Relaxed point defects in Bi2Se3 (Pnma)

Each is one defect in a periodic cell, named by the atoms that it adds and removes. Nearby atoms may have rearranged, and its site needn't be the most stable one. Unless it was free, the lattice is the bulk crystal's, which may come from another functional.

Cu in place of one Bi atom (Bi23CuSe36, charge -2), relaxed in r2SCAN+rVV10:
60
Lattice="0 0 11.5408 11.9632 0 0 0 12.3618 0" pbc="T T T"
Bi 7.87 3.104 0.446
Bi 7.768 7.215 0.401
Bi 7.869 11.347 0.438
Se 1.641 3.29 0.522
Se 1.614 11.098 0.554
Se 1.417 7.166 0.663
Cu 1.073 1.036 1.164
Se 5.336 3.116 1.522
Se 5.34 11.326 1.52
Se 5.292 7.224 1.565
Bi 0.12 5.071 1.962
Bi 0.111 9.291 1.956
Se 8.517 1.034 2.293
Se 8.541 5.172 2.288
Se 8.554 9.263 2.277
Se 2.347 1.028 3.308
Se 2.518 5.163 3.538
Se 2.517 9.24 3.522
Bi 6.082 1.063 3.736
Bi 6.138 5.199 3.825
Bi 6.155 9.291 3.811
Se 11.236 3.085 4.281
Se 11.263 7.208 4.331
Se 11.235 11.318 4.282
Se 7.454 3.111 5.14
Se 7.455 11.399 5.147
Bi 1.804 3.001 5.235
Se 7.464 7.251 5.196
Bi 1.802 11.394 5.216
Bi 1.801 7.197 5.394
Bi 10.104 1.022 6.238
Bi 10.127 5.082 6.199
Bi 10.124 9.332 6.225
Se 4.465 1.002 6.372
Se 4.482 5.113 6.407
Se 4.482 9.252 6.397
Se 0.638 1.03 7.332
Se 0.634 5.131 7.36
Se 0.63 9.272 7.373
Bi 5.831 3.06 7.727
Bi 5.823 11.31 7.722
Bi 5.772 7.193 7.827
Se 9.366 3.039 8.109
Se 9.356 7.204 8.063
Se 9.39 11.387 8.131
Se 3.422 3.078 9.245
Se 3.321 7.216 9.278
Se 3.407 11.355 9.252
Bi 11.72 7.21 9.526
Bi 11.798 3.086 9.641
Bi 11.844 11.353 9.642
Se 6.664 1.028 10.003
Se 6.611 5.155 10.005
Se 6.599 9.267 9.999
Se 10.43 9.318 10.948
Se 10.405 5.134 10.97
Bi 4.142 1.035 11.101
Bi 4.038 5.117 11.12
Bi 4.033 9.311 11.125
Se 10.851 1.033 11.311

Cu in place of one Bi atom (Bi23CuSe36), relaxed in r2SCAN+rVV10:
60
Lattice="0 0 11.5408 11.9632 0 0 0 12.3618 0" pbc="T T T"
Bi 7.841 7.279 0.425
Bi 7.828 3.122 0.488
Se 1.582 11.103 0.544
Bi 7.839 11.376 0.506
Se 1.406 7.015 0.627
Se 0.438 2.1 0.918
Se 5.33 3.157 1.586
Se 5.359 7.269 1.581
Se 5.333 11.376 1.575
Bi 0.124 9.212 1.824
Bi 11.827 4.989 1.944
Cu 0.869 0.221 2.302
Se 8.572 1.085 2.302
Se 8.589 5.185 2.3
Se 8.598 9.318 2.297
Se 2.466 5.039 3.331
Se 2.593 9.23 3.412
Se 2.747 1.117 3.487
Bi 6.12 1.106 3.802
Bi 6.141 5.227 3.864
Bi 6.179 9.34 3.851
Se 11.436 11.476 4.059
Se 11.285 7.19 4.188
Se 11.279 3.114 4.329
Se 7.44 3.176 5.236
Bi 1.876 7.163 5.151
Se 7.481 7.283 5.206
Bi 1.928 11.316 5.217
Se 7.504 11.419 5.183
Bi 1.877 3.087 5.277
Bi 10.156 0.996 6.104
Bi 10.116 5.154 6.07
Bi 10.151 9.316 6.25
Se 4.49 1.023 6.449
Se 4.42 5.188 6.373
Se 4.494 9.322 6.401
Se 0.682 1.03 7.274
Se 0.629 5.244 7.263
Se 0.723 9.323 7.251
Bi 5.696 3.115 7.786
Bi 5.782 7.254 7.794
Bi 5.876 11.354 7.765
Se 9.428 3.078 7.97
Se 9.414 7.298 8.016
Se 9.476 11.409 8.1
Bi 11.845 3.201 9.214
Se 3.356 7.268 9.29
Se 3.441 11.379 9.278
Se 3.284 3.164 9.386
Bi 0 11.326 9.537
Bi 11.801 7.24 9.568
Se 6.585 1.094 10.034
Se 6.613 5.222 10.022
Se 6.628 9.289 10.027
Se 10.446 5.17 10.829
Se 10.465 9.35 10.9
Se 10.71 1.281 10.977
Bi 4.084 9.339 11.146
Bi 4.089 1.059 11.151
Bi 4.133 5.275 11.161

Cu in place of one Bi atom (Bi23CuSe36, charge +2), loosely relaxed in r2SCAN+rVV10:
60
Lattice="0 0 11.5408 11.9632 0 0 0 12.3618 0" pbc="T T T"
Bi 7.938 3.099 0.329
Bi 7.943 11.265 0.312
Bi 7.917 7.176 0.36
Se 1.581 2.956 0.633
Se 1.496 7.027 0.674
Se 5.457 3.064 1.485
Se 5.431 7.187 1.499
Se 5.468 11.33 1.497
Se 0.808 0.91 1.61
Bi 0.086 4.985 1.97
Se 8.657 0.999 2.183
Se 8.65 5.121 2.207
Bi 0.008 8.986 2.19
Se 8.656 9.243 2.202
Cu 10.89 1.049 3.078
Se 2.569 1.002 3.378
Se 2.528 9.296 3.351
Se 2.531 5.096 3.46
Bi 6.266 1.022 3.735
Bi 6.24 5.138 3.749
Bi 6.244 9.275 3.754
Se 11.255 11.283 4.135
Se 11.294 7.141 4.227
Se 11.247 3.092 4.285
Se 7.537 7.216 5.131
Se 7.525 3.098 5.163
Bi 1.795 11.274 5.234
Se 7.499 11.33 5.215
Bi 1.825 3.071 5.286
Bi 1.887 7.147 5.291
Bi 10.045 1.043 6.235
Bi 10.066 9.222 6.247
Se 4.394 0.987 6.253
Se 4.485 5.131 6.298
Bi 10.058 5.125 6.348
Se 4.434 9.17 6.261
Se 0.63 1.008 7.222
Se 0.69 5.168 7.227
Se 0.665 9.277 7.201
Bi 5.729 3.039 7.673
Bi 5.813 7.173 7.652
Bi 5.625 11.291 7.664
Se 9.42 3.048 8.127
Se 9.456 7.234 8.133
Se 9.439 11.299 8.094
Se 3.376 3.078 9.262
Se 3.417 7.202 9.261
Bi 11.882 11.363 9.339
Se 3.277 11.308 9.36
Bi 11.882 3.035 9.538
Bi 11.962 7.224 9.642
Se 6.683 0.988 9.879
Se 6.689 5.108 9.916
Se 6.654 9.261 9.938
Se 10.545 5.139 10.871
Se 10.696 0.985 10.957
Se 10.753 9.378 10.972
Bi 4.249 1.037 11.08
Bi 4.217 5.15 11.072
Bi 4.198 9.219 11.103

Cu in place of one Bi atom (Bi23CuSe36, charge +4), loosely relaxed in r2SCAN+rVV10:
60
Lattice="0 0 11.5408 11.9632 0 0 0 12.3618 0" pbc="T T T"
Bi 7.815 3.121 0.384
Bi 7.814 11.337 0.372
Bi 7.928 7.243 0.525
Se 1.512 7.199 0.63
Se 1.034 11.792 0.808
Se 1.266 2.631 0.89
Se 5.36 3.109 1.598
Se 5.414 7.193 1.601
Se 5.389 11.421 1.641
Bi 0.133 5.013 1.924
Bi 0.02 9.419 1.858
Se 8.887 1.046 2.041
Se 8.656 5.102 2.285
Se 8.608 9.338 2.283
Cu 0.303 1.041 2.385
Se 2.588 5.117 3.415
Se 2.484 9.223 3.385
Bi 6.556 1.082 3.571
Bi 6.131 9.347 3.816
Se 11.501 2.753 3.914
Bi 6.243 5.121 3.852
Se 11.501 11.659 3.88
Se 11.295 7.121 4.188
Se 3.644 0.98 4.379
Bi 1.912 7.159 5.215
Se 7.473 7.268 5.165
Bi 1.858 11.134 5.331
Se 7.373 11.382 5.272
Se 7.547 3.134 5.419
Bi 1.843 3.234 5.358
Bi 10.061 5.398 5.955
Bi 10.064 0.898 6.125
Bi 9.986 9.172 6.158
Se 4.43 5.141 6.372
Se 4.406 9.231 6.356
Se 4.039 1.001 6.744
Se 0.566 5.057 7.134
Se 0.598 0.981 7.218
Se 0.593 9.293 7.161
Bi 5.778 7.19 7.739
Bi 5.72 3.151 7.845
Bi 5.659 11.23 7.857
Se 9.38 11.195 7.944
Se 9.472 7.184 7.977
Se 9.351 2.509 8.394
Se 3.386 7.229 9.297
Bi 11.819 11.332 9.266
Se 3.245 3.134 9.429
Se 3.24 11.295 9.444
Bi 0.108 3.107 9.556
Bi 0.04 7.201 9.697
Se 6.614 5.169 9.943
Se 6.449 1.033 10.029
Se 6.581 9.252 10.012
Se 10.141 1.254 10.297
Se 10.574 5.129 10.821
Se 10.514 9.239 10.8
Bi 4.157 5.23 11.19
Bi 4.106 9.184 11.189
Bi 3.989 1.041 11.254

Cu in place of one Bi atom (Bi23CuSe36, charge -4), relaxed in r2SCAN+rVV10:
60
Lattice="0 0 11.5408 11.9632 0 0 0 12.3618 0" pbc="T T T"
Bi 7.832 3.126 0.417
Bi 7.899 7.287 0.376
Bi 7.844 11.41 0.403
Se 1.597 3.317 0.536
Se 1.569 11.066 0.622
Se 1.444 7.173 0.664
Cu 1.141 1.041 1.159
Se 5.287 3.121 1.532
Se 5.335 7.247 1.53
Se 5.297 11.362 1.523
Bi 11.927 9.169 1.949
Bi 0.07 5.123 1.99
Se 8.508 1.068 2.26
Se 8.501 5.182 2.279
Se 8.494 9.318 2.27
Se 2.356 1.032 3.333
Se 2.513 5.168 3.542
Se 2.49 9.217 3.52
Bi 6.068 1.076 3.754
Bi 6.099 5.221 3.779
Bi 6.045 9.286 3.79
Se 11.222 3.109 4.268
Se 11.215 11.296 4.282
Se 11.284 7.196 4.389
Se 7.429 3.132 5.117
Se 7.449 11.395 5.1
Se 7.453 7.275 5.168
Bi 1.782 11.375 5.218
Bi 1.772 3.005 5.258
Bi 1.851 7.209 5.427
Bi 10.027 1.008 6.244
Bi 10.135 5.088 6.236
Bi 10.137 9.352 6.279
Se 4.49 0.995 6.394
Se 4.489 5.126 6.42
Se 4.508 9.288 6.421
Se 0.596 1.041 7.307
Se 0.646 5.099 7.386
Se 0.657 9.281 7.39
Bi 5.869 3.051 7.773
Bi 5.786 7.2 7.788
Bi 5.948 11.363 7.754
Se 9.35 3.028 8.121
Se 9.378 7.202 8.098
Se 9.415 11.407 8.165
Se 3.43 3.09 9.24
Se 3.45 11.342 9.229
Se 3.333 7.229 9.289
Bi 11.766 7.209 9.587
Bi 11.837 3.05 9.676
Bi 0.076 11.466 9.708
Se 6.604 1.039 10.016
Se 6.602 5.171 9.997
Se 6.616 9.274 10.004
Se 10.407 5.143 11.002
Se 10.454 9.289 10.956
Bi 3.955 1.007 11.117
Bi 4.035 5.122 11.14
Bi 4.039 9.31 11.143
Se 10.859 1.015 11.346

Cu in place of one Bi atom (Bi23CuSe36, charge -1, atomic moments summing to 0.7 μB), loosely relaxed in r2SCAN+rVV10:
60
Lattice="0 0 11.5408 11.9632 0 0 0 12.3618 0" pbc="T T T"
Bi 7.787 7.222 0.416
Bi 7.848 11.338 0.448
Bi 7.847 3.123 0.453
Se 1.599 3.25 0.58
Se 1.569 11.126 0.606
Se 1.422 7.17 0.656
Cu 1.027 1.018 1.25
Se 5.331 3.12 1.533
Se 5.337 11.333 1.534
Se 5.303 7.224 1.563
Bi 0.092 5.098 1.982
Bi 0.079 9.262 1.978
Se 8.546 1.038 2.276
Se 8.547 5.172 2.293
Se 8.555 9.269 2.284
Se 2.414 1.027 3.28
Se 2.509 5.166 3.527
Se 2.508 9.225 3.504
Bi 6.127 1.065 3.738
Bi 6.141 5.2 3.833
Bi 6.152 9.295 3.825
Se 11.225 3.071 4.257
Se 11.255 7.204 4.333
Se 11.224 11.331 4.251
Bi 1.776 3.025 5.224
Se 7.462 3.119 5.157
Se 7.468 7.253 5.197
Bi 1.781 11.37 5.192
Se 7.464 11.392 5.161
Bi 1.811 7.195 5.377
Bi 10.126 5.073 6.203
Bi 10.12 9.337 6.215
Bi 10.101 1.022 6.254
Se 4.438 1.001 6.356
Se 4.464 5.121 6.398
Se 4.459 9.25 6.391
Se 0.641 1.025 7.325
Se 0.654 5.113 7.325
Se 0.642 9.291 7.332
Bi 5.797 3.056 7.713
Bi 5.785 11.319 7.715
Bi 5.763 7.195 7.796
Se 9.374 7.205 8.048
Se 9.382 3.031 8.131
Se 9.399 11.389 8.149
Se 3.396 3.087 9.258
Se 3.329 7.221 9.281
Se 3.387 11.349 9.271
Bi 11.725 7.216 9.533
Bi 11.837 3.114 9.617
Bi 11.867 11.316 9.601
Se 6.649 1.031 9.991
Se 6.597 5.155 10.007
Se 6.592 9.272 10.006
Se 10.434 9.3 10.941
Se 10.419 5.147 10.959
Bi 4.155 1.038 11.092
Bi 4.064 5.139 11.116
Bi 4.068 9.288 11.127
Se 10.969 1.026 11.321

Cu in place of one Bi atom (Bi23CuSe36, charge +1, atomic moments summing to 0.7 μB), relaxed in r2SCAN+rVV10:
60
Lattice="0 0 11.5408 11.9632 0 0 0 12.3618 0" pbc="T T T"
Bi 7.811 3.159 0.45
Bi 7.827 7.299 0.405
Bi 7.828 11.389 0.465
Se 1.41 7 0.648
Se 1.566 11.071 0.612
Se 0.69 2.137 0.852
Se 5.324 3.182 1.571
Se 5.35 7.301 1.563
Se 5.338 11.411 1.56
Bi 0.095 9.171 1.86
Bi 11.864 5.037 2.04
Cu 0.768 0.294 2.312
Se 8.6 1.113 2.264
Se 8.575 5.211 2.272
Se 8.59 9.344 2.271
Se 2.474 4.991 3.354
Se 2.581 9.189 3.424
Se 2.662 1.07 3.536
Bi 6.198 1.132 3.75
Bi 6.152 5.25 3.847
Bi 6.184 9.364 3.827
Se 11.462 11.457 4.028
Se 11.27 7.119 4.177
Se 11.262 3.074 4.333
Se 7.448 3.206 5.237
Bi 1.875 7.114 5.158
Se 7.476 7.312 5.2
Se 7.514 11.45 5.178
Bi 1.837 3.067 5.345
Bi 1.926 11.228 5.278
Bi 10.152 0.954 6.134
Bi 10.08 5.096 6.074
Bi 10.104 9.276 6.34
Se 4.452 1.054 6.387
Se 4.402 5.221 6.353
Se 4.48 9.35 6.377
Se 0.713 9.273 7.247
Se 0.683 0.991 7.279
Se 0.607 5.219 7.257
Bi 5.841 11.389 7.727
Bi 5.661 3.133 7.763
Bi 5.758 7.271 7.771
Se 9.414 3.016 7.996
Se 9.4 7.251 8.049
Se 9.493 11.381 8.143
Bi 11.848 3.208 9.201
Se 3.332 7.301 9.285
Se 3.403 11.41 9.267
Se 3.26 3.192 9.366
Bi 11.799 7.207 9.614
Bi 0.07 11.294 9.568
Se 6.573 1.125 9.992
Se 6.602 5.243 9.991
Se 6.623 9.333 9.993
Se 10.467 5.123 10.859
Se 10.479 9.337 10.906
Bi 4.089 1.098 11.123
Se 10.885 1.247 11.07
Bi 4.125 5.307 11.139
Bi 4.092 9.368 11.124

Cu in place of one Bi atom (Bi23CuSe36, charge +3, atomic moments summing to 0.7 μB), loosely relaxed in r2SCAN+rVV10:
60
Lattice="0 0 11.5408 11.9632 0 0 0 12.3618 0" pbc="T T T"
Bi 7.922 3.112 0.34
Bi 7.941 11.263 0.317
Bi 7.91 7.18 0.363
Se 1.603 2.95 0.641
Se 1.5 7.038 0.672
Se 5.452 3.071 1.498
Se 5.431 7.191 1.508
Se 5.474 11.337 1.505
Se 0.853 0.953 1.669
Bi 0.073 5.022 1.963
Se 8.637 1.009 2.202
Se 8.653 5.126 2.212
Bi 0.004 8.99 2.165
Se 8.665 9.243 2.201
Cu 10.892 1.074 3.071
Se 2.525 9.301 3.332
Se 2.608 1.005 3.412
Se 2.543 5.081 3.439
Bi 6.239 5.142 3.749
Bi 6.25 1.028 3.765
Bi 6.247 9.277 3.753
Se 11.261 11.291 4.1
Se 11.298 7.121 4.188
Se 11.248 3.109 4.267
Se 7.534 7.221 5.14
Se 7.515 3.102 5.188
Bi 1.802 11.257 5.234
Se 7.49 11.336 5.23
Bi 1.843 3.098 5.308
Bi 1.908 7.148 5.251
Bi 10.033 9.207 6.249
Se 4.371 0.992 6.262
Bi 10.025 1.032 6.251
Se 4.467 5.131 6.295
Se 4.424 9.171 6.25
Bi 10.035 5.133 6.361
Se 0.622 1.006 7.21
Se 0.685 5.153 7.197
Se 0.654 9.248 7.158
Bi 5.796 7.177 7.646
Bi 5.714 3.044 7.676
Bi 5.613 11.29 7.666
Se 9.427 3.036 8.134
Se 9.452 7.234 8.141
Se 9.435 11.289 8.093
Se 3.349 3.086 9.287
Se 3.407 7.212 9.264
Bi 11.898 11.325 9.307
Se 3.264 11.312 9.37
Bi 11.892 3.003 9.524
Bi 0.01 7.203 9.647
Se 6.69 0.992 9.868
Se 6.689 5.107 9.916
Se 6.656 9.269 9.934
Se 10.56 5.121 10.866
Se 10.764 0.935 10.985
Se 10.757 9.357 10.951
Bi 4.265 1.035 11.078
Bi 4.222 5.165 11.077
Bi 4.2 9.229 11.104
